Relaxed structures from a DFT study of the reaction N-H* + SiH(NMe2)3 → N-SiH(NMe2)2* + HNMe2 (first ligand exchange) on AlN(10-10), with one NH2 on each top Al and one H on each top N

They can include metastable forms and reference structures, such as a clean host or a free molecule. Learned potentials proposed many of the starting structures, and made any amorphous part.

A slab (Al48C4H48N62Si), relaxed in r2SCAN+rVV10 with the first 72 atoms held:
163
Lattice="10.556 0 0 -4.6852 8.7729 0 0 0 32.5" pbc="T T F"
H 1.182 0.505 6
H 3.919 1.971 6
H 6.657 3.428 6
H -1.161 4.895 6
H 1.577 6.352 6
H 4.315 7.818 6
H 2.739 0.37 6.476
H 5.476 1.83 6.475
H 8.215 3.294 6.476
H 0.396 4.754 6.476
H 3.135 6.218 6.476
H 5.872 7.679 6.476
N 1.778 0.233 6.77
N 4.515 1.695 6.77
N 7.253 3.156 6.771
N -0.566 4.62 6.77
N 2.173 6.081 6.771
N 4.91 7.544 6.77
H 8.093 1.277 7.665
H 0.274 2.738 7.665
H 3.012 4.201 7.665
H 5.75 5.662 7.665
H -2.068 7.125 7.665
H 0.67 8.586 7.665
Al 1.391 0.721 8.49
Al 4.128 2.183 8.49
Al 6.866 3.645 8.49
Al -0.952 5.107 8.49
Al 1.786 6.569 8.49
Al 4.524 8.031 8.49
N 8.298 0.921 8.607
N 0.48 2.384 8.607
N 3.218 3.846 8.607
N 5.956 5.308 8.607
N -1.863 6.77 8.607
N 0.875 8.232 8.607
N 3.023 0.95 9.423
N 5.761 2.412 9.423
N -2.057 3.875 9.423
N 0.681 5.337 9.423
N 3.418 6.799 9.423
N -4.4 8.261 9.423
Al 6.633 0.752 9.457
Al 9.371 2.214 9.457
Al 1.553 3.676 9.457
Al 4.29 5.138 9.457
Al 7.028 6.6 9.457
Al -0.79 8.062 9.457
Al 0.003 0.001 11.213
N 6.924 0.212 11.232
Al 2.741 1.463 11.213
N -0.894 1.674 11.232
Al 5.479 2.925 11.213
N 1.843 3.136 11.232
Al -2.339 4.387 11.213
N 4.581 4.598 11.232
Al 0.398 5.849 11.213
N -3.237 6.06 11.232
Al 3.136 7.311 11.213
N -0.499 7.522 11.232
Al 5.278 0.001 12.131
N 1.648 0.213 12.116
Al 8.016 1.463 12.131
N 4.386 1.676 12.116
Al 0.198 2.925 12.131
N 7.124 3.138 12.116
Al 2.936 4.387 12.131
N -0.694 4.6 12.116
Al 5.673 5.849 12.131
N 2.043 6.062 12.116
Al -2.145 7.311 12.131
N 4.781 7.524 12.116
Al 1.37 0.732 13.905
N 8.293 0.944 13.921
Al 4.107 2.194 13.906
N 0.477 2.407 13.919
Al 6.844 3.656 13.905
N 3.214 3.869 13.92
Al -0.974 5.119 13.906
N 5.951 5.33 13.918
Al 1.763 6.581 13.905
N -1.864 6.794 13.922
Al 4.501 8.043 13.904
N 0.872 8.256 13.922
Al 6.649 0.733 14.826
N 3.016 0.942 14.806
Al -1.168 2.194 14.82
N 5.752 2.406 14.808
Al 1.569 3.657 14.821
N 8.49 3.866 14.803
Al 4.306 5.118 14.822
N 0.672 5.331 14.806
Al -3.513 6.58 14.817
N 3.408 6.792 14.803
Al -0.77 8.044 14.827
N -4.408 8.254 14.8
Al 10.54 0.022 16.574
N 6.925 0.224 16.619
Al 2.721 1.483 16.579
N -0.884 1.684 16.608
Al 5.462 2.944 16.584
N 1.85 3.143 16.609
Al 8.199 4.405 16.577
N 4.589 4.604 16.61
Al 0.379 5.87 16.581
N -3.233 6.063 16.603
Al 3.116 7.337 16.574
N -0.487 7.534 16.626
N 1.649 0.188 17.426
N 4.382 1.657 17.437
N 7.129 3.114 17.436
N -0.692 4.576 17.427
N 2.046 6.039 17.427
N 4.782 7.499 17.414
Al 0.22 2.916 17.544
Al 2.956 4.373 17.539
Al 5.69 5.841 17.54
Al -2.134 7.294 17.532
Al 5.291 0.002 17.569
Al 8.045 1.453 17.551
H 1.443 0.542 18.369
H 4.16 2.029 18.371
H 6.93 3.475 18.377
H -0.908 4.93 18.368
H 1.863 6.375 18.379
H 4.581 7.871 18.353
N 8.495 0.928 19.24
N -1.755 6.76 19.239
N 0.611 2.431 19.262
N 3.343 3.885 19.255
N 6.062 5.369 19.265
N 1.099 8.399 19.299
H 2.125 8.398 19.259
H 9.469 1.061 19.494
H -0.798 6.943 19.517
H 1.572 2.547 19.566
H 4.295 4.06 19.558
H 7.025 5.485 19.565
H 5.852 2.301 20.012
H 0.011 2.681 20.036
H 2.732 4.11 20.028
H 5.468 5.66 20.031
H -2.329 7.086 20.007
H 7.936 1.062 20.074
H 0.861 5.333 20.79
H 3.164 6.443 20.798
Si 0.778 8.477 20.98
C 6.033 2.393 21.083
H 6.911 3.035 21.22
H -0.691 8.46 21.217
H 5.169 2.914 21.525
N 6.248 1.084 21.672
C 0.695 5.861 21.748
H -0.378 6.033 21.844
C 2.857 6.906 21.754
N 1.421 7.113 21.836
H 3.386 7.856 21.847
H 1.004 5.183 22.552
H 3.194 6.244 22.561
C 6.465 1.175 23.106
H 7.36 1.772 23.317
H 6.599 0.182 23.532
H 5.62 1.657 23.621

A slab (Al48C4H48N62Si), relaxed in r2SCAN+rVV10 with the first 72 atoms held:
163
Lattice="10.556 0 0 -4.6852 8.7729 0 0 0 32.5" pbc="T T F"
H 1.182 0.505 6
H 3.92 1.971 6
H 6.657 3.428 6
H -1.161 4.895 6
H 1.577 6.352 6
H 4.315 7.818 6
H 2.739 0.37 6.476
H 5.476 1.83 6.475
H 8.215 3.294 6.476
H 0.396 4.754 6.476
H 3.135 6.218 6.476
H 5.872 7.679 6.476
N 1.778 0.233 6.77
N 4.515 1.695 6.77
N 7.253 3.156 6.77
N -0.566 4.62 6.77
N 2.173 6.081 6.771
N 4.91 7.544 6.77
H 8.093 1.277 7.665
H 0.274 2.738 7.665
H 3.012 4.201 7.665
H 5.75 5.662 7.665
H -2.068 7.125 7.665
H 0.67 8.586 7.665
Al 1.391 0.721 8.49
Al 4.128 2.183 8.49
Al 6.866 3.645 8.49
Al -0.952 5.107 8.49
Al 1.786 6.569 8.49
Al 4.524 8.031 8.49
N 8.298 0.921 8.608
N 0.48 2.384 8.607
N 3.218 3.846 8.607
N 5.956 5.308 8.607
N -1.863 6.77 8.607
N 0.875 8.232 8.607
N 3.023 0.95 9.423
N 5.761 2.412 9.423
N -2.057 3.875 9.423
N 0.681 5.337 9.423
N 3.418 6.799 9.423
N -4.4 8.261 9.423
Al 6.633 0.752 9.457
Al 9.371 2.214 9.457
Al 1.553 3.676 9.457
Al 4.29 5.138 9.457
Al 7.028 6.6 9.457
Al -0.79 8.062 9.457
Al 0.003 0.001 11.213
N 6.924 0.212 11.232
Al 2.741 1.463 11.213
N -0.894 1.674 11.232
Al 5.479 2.925 11.213
N 1.844 3.136 11.232
Al -2.339 4.387 11.213
N 4.581 4.598 11.232
Al 0.398 5.849 11.213
N -3.237 6.06 11.232
Al 3.136 7.311 11.213
N -0.499 7.522 11.232
Al 5.278 0.001 12.131
N 1.648 0.214 12.116
Al 8.016 1.463 12.131
N 4.386 1.676 12.116
Al 0.198 2.925 12.131
N 7.124 3.138 12.116
Al 2.936 4.387 12.131
N -0.694 4.6 12.116
Al 5.673 5.849 12.131
N 2.043 6.062 12.116
Al -2.145 7.311 12.131
N 4.781 7.524 12.116
Al 1.371 0.732 13.906
N 8.295 0.945 13.92
Al 4.107 2.194 13.907
N 0.477 2.407 13.92
Al 6.844 3.656 13.906
N 3.214 3.868 13.92
Al -0.975 5.118 13.906
N 5.952 5.33 13.918
Al 1.763 6.58 13.904
N -1.865 6.794 13.921
Al 4.503 8.044 13.904
N 0.872 8.255 13.921
Al 6.649 0.734 14.822
N 3.016 0.943 14.809
Al -1.168 2.195 14.823
N 5.752 2.406 14.808
Al 1.57 3.655 14.822
N 8.49 3.867 14.805
Al 4.308 5.117 14.821
N 0.671 5.329 14.804
Al -3.512 6.581 14.819
N 3.411 6.791 14.799
Al -0.772 8.043 14.826
N -4.407 8.255 14.803
Al 10.541 0.023 16.578
N 6.929 0.222 16.61
Al 2.726 1.481 16.585
N -0.885 1.684 16.613
Al 5.462 2.942 16.586
N 1.852 3.141 16.612
Al 8.197 4.407 16.581
N 4.589 4.603 16.61
Al 0.377 5.869 16.576
N -3.232 6.066 16.605
Al 3.119 7.337 16.568
N -0.49 7.531 16.62
N 1.649 0.19 17.431
N 4.39 1.649 17.442
N 7.127 3.115 17.435
N -0.692 4.577 17.429
N 2.046 6.04 17.413
N 4.781 7.502 17.418
Al 8.039 1.452 17.546
Al 0.221 2.916 17.548
Al 2.955 4.376 17.537
Al 5.691 5.842 17.54
Al -2.132 7.297 17.539
Al 0.616 8.762 17.558
H 1.448 0.537 18.377
H 4.178 2.013 18.382
H 6.923 3.465 18.38
H -0.904 4.927 18.372
H 1.861 6.381 18.361
H 4.578 7.869 18.357
N 8.434 0.938 19.253
N 0.599 2.443 19.272
N 3.351 3.914 19.256
N 6.065 5.373 19.266
N -1.772 6.776 19.254
N 1.081 8.324 19.282
H 2.103 8.293 19.331
H 4.305 4.107 19.544
H 9.383 1.107 19.571
H 1.561 2.528 19.581
H 7.031 5.497 19.556
H -0.812 6.904 19.55
H 7.801 1.107 20.025
H 0.004 2.716 20.043
H 2.742 4.119 20.036
H 5.478 5.676 20.032
H -2.344 7.111 20.019
H 1.073 5.944 20.368
H 3.867 0.631 20.675
Si 0.506 8.732 20.841
H 5.033 2.717 21.026
H 6.773 3.021 21.114
C 0.715 5.958 21.398
H -0.176 5.316 21.456
C 5.931 2.517 21.612
N 6.133 1.09 21.74
N 0.434 7.311 21.812
H 1.492 5.503 22.031
H 8.188 1.141 22.259
C 7.228 0.734 22.612
H 5.805 2.986 22.598
H 2.639 8.422 22.671
C -0.055 7.392 23.173
H -0.986 6.823 23.302
H -0.25 8.43 23.445
H 7.068 1.121 23.629
H 0.678 6.99 23.886

A slab (Al48C4H48N62Si), relaxed in r2SCAN+rVV10 with the first 72 atoms held:
163
Lattice="10.556 0 0 -4.6852 8.7729 0 0 0 32.5" pbc="T T F"
H 1.182 0.505 6
H 3.919 1.971 6
H 6.657 3.428 6
H -1.161 4.895 6
H 1.577 6.352 6
H 4.315 7.818 6
H 2.739 0.37 6.476
H 5.476 1.83 6.475
H 8.215 3.294 6.476
H 0.396 4.754 6.476
H 3.135 6.218 6.476
H 5.872 7.679 6.476
N 1.778 0.233 6.77
N 4.515 1.695 6.77
N 7.253 3.156 6.771
N -0.566 4.62 6.77
N 2.173 6.081 6.771
N 4.91 7.544 6.77
H 8.093 1.277 7.665
H 0.274 2.738 7.665
H 3.012 4.201 7.665
H 5.75 5.662 7.665
H -2.068 7.125 7.665
H 0.67 8.586 7.665
Al 1.391 0.721 8.49
Al 4.128 2.183 8.49
Al 6.866 3.645 8.49
Al -0.952 5.107 8.49
Al 1.786 6.569 8.49
Al 4.524 8.031 8.49
N 8.298 0.921 8.607
N 0.48 2.384 8.607
N 3.218 3.846 8.607
N 5.956 5.308 8.607
N -1.863 6.77 8.607
N 0.875 8.232 8.607
N 3.023 0.95 9.423
N 5.761 2.412 9.423
N -2.057 3.875 9.423
N 0.681 5.337 9.423
N 3.418 6.799 9.423
N -4.4 8.261 9.423
Al 6.633 0.752 9.457
Al 9.371 2.214 9.457
Al 1.553 3.676 9.457
Al 4.29 5.138 9.457
Al 7.028 6.6 9.457
Al -0.79 8.062 9.457
Al 0.003 0.001 11.213
N 6.924 0.212 11.232
Al 2.741 1.463 11.213
N -0.894 1.674 11.232
Al 5.479 2.925 11.213
N 1.843 3.136 11.232
Al -2.339 4.387 11.213
N 4.581 4.598 11.232
Al 0.398 5.849 11.213
N -3.237 6.06 11.232
Al 3.136 7.311 11.213
N -0.499 7.522 11.232
Al 5.278 0.001 12.131
N 1.648 0.213 12.116
Al 8.016 1.463 12.131
N 4.386 1.676 12.116
Al 0.198 2.925 12.131
N 7.124 3.138 12.116
Al 2.936 4.387 12.131
N -0.694 4.6 12.116
Al 5.673 5.849 12.131
N 2.043 6.062 12.116
Al -2.145 7.311 12.131
N 4.781 7.524 12.116
Al 1.371 0.734 13.904
N 8.293 0.942 13.921
Al 4.109 2.195 13.907
N 0.477 2.408 13.918
Al 6.844 3.657 13.905
N 3.216 3.868 13.921
Al -0.973 5.118 13.905
N 5.95 5.331 13.922
Al 1.765 6.582 13.903
N -1.868 6.79 13.918
Al 4.505 8.042 13.907
N 0.87 8.256 13.92
Al 6.648 0.732 14.824
N 3.016 0.945 14.807
Al -1.17 2.194 14.819
N 5.754 2.407 14.809
Al 1.57 3.656 14.821
N 8.489 3.867 14.803
Al 4.306 5.117 14.827
N 0.676 5.33 14.801
Al -3.512 6.579 14.825
N 3.407 6.79 14.802
Al -0.778 8.042 14.818
N -4.401 8.256 14.8
Al -0.006 0.024 16.575
N 6.915 0.217 16.619
Al 2.722 1.484 16.582
N -0.886 1.681 16.603
Al 5.476 2.951 16.584
N 1.851 3.142 16.611
Al 8.196 4.403 16.58
N 4.587 4.598 16.622
Al 0.38 5.871 16.571
N 7.318 6.059 16.615
Al 3.122 7.336 16.577
N -0.506 7.524 16.603
N 1.664 0.19 17.444
N 4.396 1.663 17.424
N 7.137 3.108 17.443
N -0.69 4.58 17.406
N 2.048 6.039 17.435
N 4.791 7.506 17.393
Al 0.207 2.916 17.533
Al 2.955 4.369 17.55
Al 5.679 5.849 17.548
Al 0.592 8.753 17.527
Al 8.044 1.435 17.552
Al -2.135 7.281 17.555
H 4.566 7.903 18.322
H 1.429 0.547 18.38
H 4.21 1.947 18.387
H 6.956 3.473 18.388
H -0.84 4.951 18.352
H 1.891 6.411 18.377
N 8.473 0.855 19.21
N 0.522 2.446 19.269
N 3.194 3.922 19.307
N 5.933 5.377 19.301
N -1.853 6.658 19.255
N 0.672 8.224 19.277
H 0.134 7.361 19.384
H 9.388 1.078 19.58
H 1.442 2.727 19.596
H -2.404 5.87 19.572
H 4.027 3.529 19.721
H 5.068 5.103 19.753
H 6.339 6.096 19.887
H 7.846 0.644 19.975
H -0.146 2.689 19.989
H 2.656 4.348 20.049
H -1.682 7.256 20.055
H 2.844 1.122 20.247
H 5.524 1.755 20.44
H 2.491 6.86 20.669
Si 5.397 0.289 20.752
H 1.865 0.131 21.326
C 2.756 0.771 21.277
H 3.885 7.567 21.491
C 2.805 7.383 21.574
N 3.954 0.062 21.675
N 2.074 8.622 21.701
H 2.563 1.654 21.907
H 2.644 6.717 22.435
H 8.246 0.92 22.739
C 7.18 0.666 22.817
H 6.617 1.602 22.834
C -0.773 8.356 23.038
H -1.602 7.651 23.18
H 0.155 7.838 23.282
H 7.029 0.164 23.783
H 3.773 0.4 23.764

A slab (Al48H36N60), relaxed in r2SCAN+rVV10 with the first 72 atoms held:
144
Lattice="10.556 0 0 -4.6852 8.7729 0 0 0 32.5" pbc="T T F"
H 1.182 0.505 6
H 3.92 1.971 6
H 6.657 3.428 6
H -1.161 4.895 6
H 1.577 6.352 6
H 4.315 7.818 6
H 2.739 0.37 6.476
H 5.476 1.83 6.475
H 8.215 3.294 6.476
H 0.396 4.754 6.476
H 3.135 6.218 6.476
H 5.872 7.679 6.476
N 1.778 0.233 6.77
N 4.515 1.695 6.77
N 7.253 3.156 6.77
N -0.566 4.62 6.77
N 2.173 6.081 6.771
N 4.91 7.544 6.77
H 8.093 1.277 7.665
H 0.274 2.738 7.665
H 3.012 4.201 7.665
H 5.75 5.662 7.665
H -2.068 7.125 7.665
H 0.67 8.586 7.665
Al 1.391 0.721 8.49
Al 4.128 2.183 8.49
Al 6.866 3.645 8.49
Al -0.952 5.107 8.49
Al 1.786 6.569 8.49
Al 4.524 8.031 8.49
N 8.298 0.921 8.608
N 0.48 2.384 8.607
N 3.218 3.846 8.607
N 5.956 5.308 8.607
N -1.863 6.77 8.607
N 0.875 8.232 8.607
N 3.023 0.95 9.423
N 5.761 2.412 9.423
N -2.057 3.875 9.423
N 0.681 5.337 9.423
N 3.418 6.799 9.423
N -4.4 8.261 9.423
Al 6.633 0.752 9.457
Al 9.371 2.214 9.457
Al 1.553 3.676 9.457
Al 4.29 5.138 9.457
Al 7.028 6.6 9.457
Al -0.79 8.062 9.457
Al 0.003 0.001 11.213
N 6.924 0.212 11.232
Al 2.741 1.463 11.213
N -0.894 1.674 11.232
Al 5.479 2.925 11.213
N 1.844 3.136 11.232
Al -2.339 4.387 11.213
N 4.581 4.598 11.232
Al 0.398 5.849 11.213
N -3.237 6.06 11.232
Al 3.136 7.311 11.213
N -0.499 7.522 11.232
Al 5.278 0.001 12.131
N 1.648 0.214 12.116
Al 8.016 1.463 12.131
N 4.386 1.676 12.116
Al 0.198 2.925 12.131
N 7.124 3.138 12.116
Al 2.936 4.387 12.131
N -0.694 4.6 12.116
Al 5.673 5.849 12.131
N 2.043 6.062 12.116
Al -2.145 7.311 12.131
N 4.781 7.524 12.116
Al 1.37 0.732 13.906
N 8.295 0.944 13.918
Al 4.107 2.196 13.905
N 0.477 2.406 13.921
Al 6.846 3.657 13.906
N 3.213 3.868 13.921
Al -0.972 5.118 13.906
N 5.951 5.329 13.921
Al 1.766 6.58 13.906
N -1.867 6.792 13.918
Al 4.504 8.043 13.906
N 0.871 8.254 13.919
Al 6.649 0.733 14.819
N 3.017 0.945 14.806
Al -1.17 2.192 14.822
N 5.752 2.406 14.806
Al 1.569 3.655 14.825
N -2.064 3.867 14.805
Al 4.306 5.117 14.824
N 0.674 5.329 14.803
Al -3.512 6.579 14.822
N 3.413 6.792 14.803
Al -0.776 8.042 14.819
N -4.406 8.254 14.806
Al -0.005 0.024 16.582
N 6.928 0.22 16.606
Al 2.724 1.483 16.581
N -0.891 1.676 16.611
Al 5.469 2.949 16.581
N 1.848 3.137 16.617
Al 8.199 4.405 16.581
N 4.581 4.597 16.616
Al 0.383 5.871 16.578
N -3.237 6.061 16.611
Al 3.124 7.335 16.578
N -0.505 7.525 16.606
N 1.663 0.194 17.432
N 4.397 1.652 17.428
N 7.129 3.114 17.431
N -0.689 4.58 17.425
N 2.055 6.038 17.421
N 4.792 7.507 17.424
Al 8.032 1.448 17.544
Al 0.206 2.905 17.548
Al 2.944 4.374 17.548
Al 5.686 5.832 17.547
Al -2.14 7.291 17.544
Al 0.614 8.736 17.529
H 1.835 6.45 18.339
H 1.435 0.565 18.367
H 4.264 1.902 18.407
H 6.947 3.509 18.365
H -0.832 4.945 18.373
H 4.57 7.831 18.373
N 0.887 8.225 19.241
N 8.323 0.938 19.274
N 0.527 2.373 19.27
N 3.125 4.027 19.331
N 5.953 5.269 19.268
N -1.876 6.768 19.275
H 9.272 0.96 19.623
H 1.364 2.824 19.63
H 5.115 4.827 19.638
H -2.408 5.985 19.632
H 3.553 3.256 19.82
H 0.262 7.621 19.752
H 1.735 8.41 19.755
H 7.719 1.263 20.018
H -0.199 2.516 19.96
H 2.801 4.69 20.021
H 6.256 5.949 19.954
H -1.811 7.453 20.017

A slab (Al48C4H48N62Si), relaxed in r2SCAN+rVV10 with the first 72 atoms held:
163
Lattice="10.556 0 0 -4.6852 8.7729 0 0 0 32.5" pbc="T T F"
H 1.182 0.505 6
H 3.92 1.971 6
H 6.657 3.428 6
H -1.161 4.895 6
H 1.577 6.352 6
H 4.315 7.818 6
H 2.739 0.37 6.476
H 5.476 1.83 6.475
H 8.215 3.294 6.476
H 0.396 4.754 6.476
H 3.135 6.218 6.476
H 5.872 7.679 6.476
N 1.778 0.233 6.77
N 4.515 1.695 6.77
N 7.253 3.156 6.77
N -0.566 4.62 6.77
N 2.173 6.081 6.771
N 4.91 7.544 6.77
H 8.093 1.277 7.665
H 0.274 2.738 7.665
H 3.012 4.201 7.665
H 5.75 5.662 7.665
H -2.068 7.125 7.665
H 0.67 8.586 7.665
Al 1.391 0.721 8.49
Al 4.128 2.183 8.49
Al 6.866 3.645 8.49
Al -0.952 5.107 8.49
Al 1.786 6.569 8.49
Al 4.524 8.031 8.49
N 8.298 0.921 8.608
N 0.48 2.384 8.607
N 3.218 3.846 8.607
N 5.956 5.308 8.607
N -1.863 6.77 8.607
N 0.875 8.232 8.607
N 3.023 0.95 9.423
N 5.761 2.412 9.423
N -2.057 3.875 9.423
N 0.681 5.337 9.423
N 3.418 6.799 9.423
N -4.4 8.261 9.423
Al 6.633 0.752 9.457
Al 9.371 2.214 9.457
Al 1.553 3.676 9.457
Al 4.29 5.138 9.457
Al 7.028 6.6 9.457
Al -0.79 8.062 9.457
Al 0.003 0.001 11.213
N 6.924 0.212 11.232
Al 2.741 1.463 11.213
N -0.894 1.674 11.232
Al 5.479 2.925 11.213
N 1.844 3.136 11.232
Al -2.339 4.387 11.213
N 4.581 4.598 11.232
Al 0.398 5.849 11.213
N -3.237 6.06 11.232
Al 3.136 7.311 11.213
N -0.499 7.522 11.232
Al 5.278 0.001 12.131
N 1.648 0.214 12.116
Al 8.016 1.463 12.131
N 4.386 1.676 12.116
Al 0.198 2.925 12.131
N 7.124 3.138 12.116
Al 2.936 4.387 12.131
N -0.694 4.6 12.116
Al 5.673 5.849 12.131
N 2.043 6.062 12.116
Al -2.145 7.311 12.131
N 4.781 7.524 12.116
Al 1.371 0.734 13.904
N 8.293 0.943 13.921
Al 4.109 2.195 13.907
N 0.477 2.407 13.918
Al 6.844 3.657 13.906
N 3.216 3.868 13.921
Al -0.974 5.117 13.905
N 5.95 5.331 13.922
Al 1.765 6.581 13.903
N -1.868 6.79 13.919
Al 4.505 8.042 13.907
N 0.87 8.256 13.92
Al 6.647 0.733 14.824
N 3.016 0.945 14.807
Al -1.17 2.194 14.82
N 5.754 2.407 14.81
Al 1.571 3.655 14.821
N 8.489 3.867 14.804
Al 4.306 5.117 14.827
N 0.676 5.329 14.8
Al -3.512 6.579 14.825
N 3.408 6.79 14.802
Al -0.778 8.042 14.817
N -4.401 8.256 14.801
Al -0.006 0.026 16.577
N 6.916 0.219 16.618
Al 2.725 1.483 16.583
N -0.886 1.682 16.604
Al 5.475 2.948 16.587
N 1.852 3.141 16.611
Al 8.195 4.403 16.581
N 4.588 4.598 16.622
Al 0.38 5.869 16.569
N 7.317 6.059 16.616
Al 3.121 7.337 16.576
N -0.505 7.522 16.602
N 1.665 0.189 17.444
N 4.398 1.659 17.43
N 7.135 3.11 17.443
N -0.69 4.579 17.409
N 2.049 6.036 17.43
N 4.789 7.509 17.395
Al 0.209 2.915 17.535
Al 2.956 4.368 17.547
Al 5.677 5.85 17.547
Al 0.595 8.749 17.53
Al 8.043 1.438 17.553
Al -2.135 7.282 17.55
H 4.566 7.899 18.326
H 1.438 0.549 18.381
H 4.2 1.942 18.392
H 6.956 3.472 18.389
H -0.836 4.947 18.356
H 1.886 6.412 18.37
N 8.469 0.878 19.218
N 0.538 2.44 19.266
N 3.212 3.904 19.3
N 5.931 5.4 19.308
N -1.846 6.679 19.258
N 0.703 8.187 19.267
H 0.158 7.326 19.356
H 9.392 1.086 19.576
H 1.468 2.697 19.584
H -2.387 5.896 19.602
H 4.091 3.592 19.689
H 5.065 5.169 19.78
H 6.366 6.123 19.869
H 7.846 0.696 19.993
H -0.117 2.681 19.999
H 2.687 4.338 20.048
H -1.688 7.313 20.032
H 2.697 6.954 20.435
H 5.501 1.692 20.483
Si 5.399 0.222 20.765
H 3.016 1.637 20.755
H 1.956 0.267 21.098
C 2.891 7.329 21.441
C 2.801 0.855 21.487
H 3.955 7.597 21.494
N 3.979 0.052 21.727
N 2.049 8.471 21.714
H 2.718 6.513 22.16
H 2.458 1.346 22.409
H -1.671 7.078 22.447
C -0.891 7.801 22.73
H 0.038 7.249 22.879
C 7.001 0.318 22.994
H 8.042 0.663 23.057
H 6.349 1.182 23.141
H -1.188 8.239 23.693
H 2.146 8.397 23.831
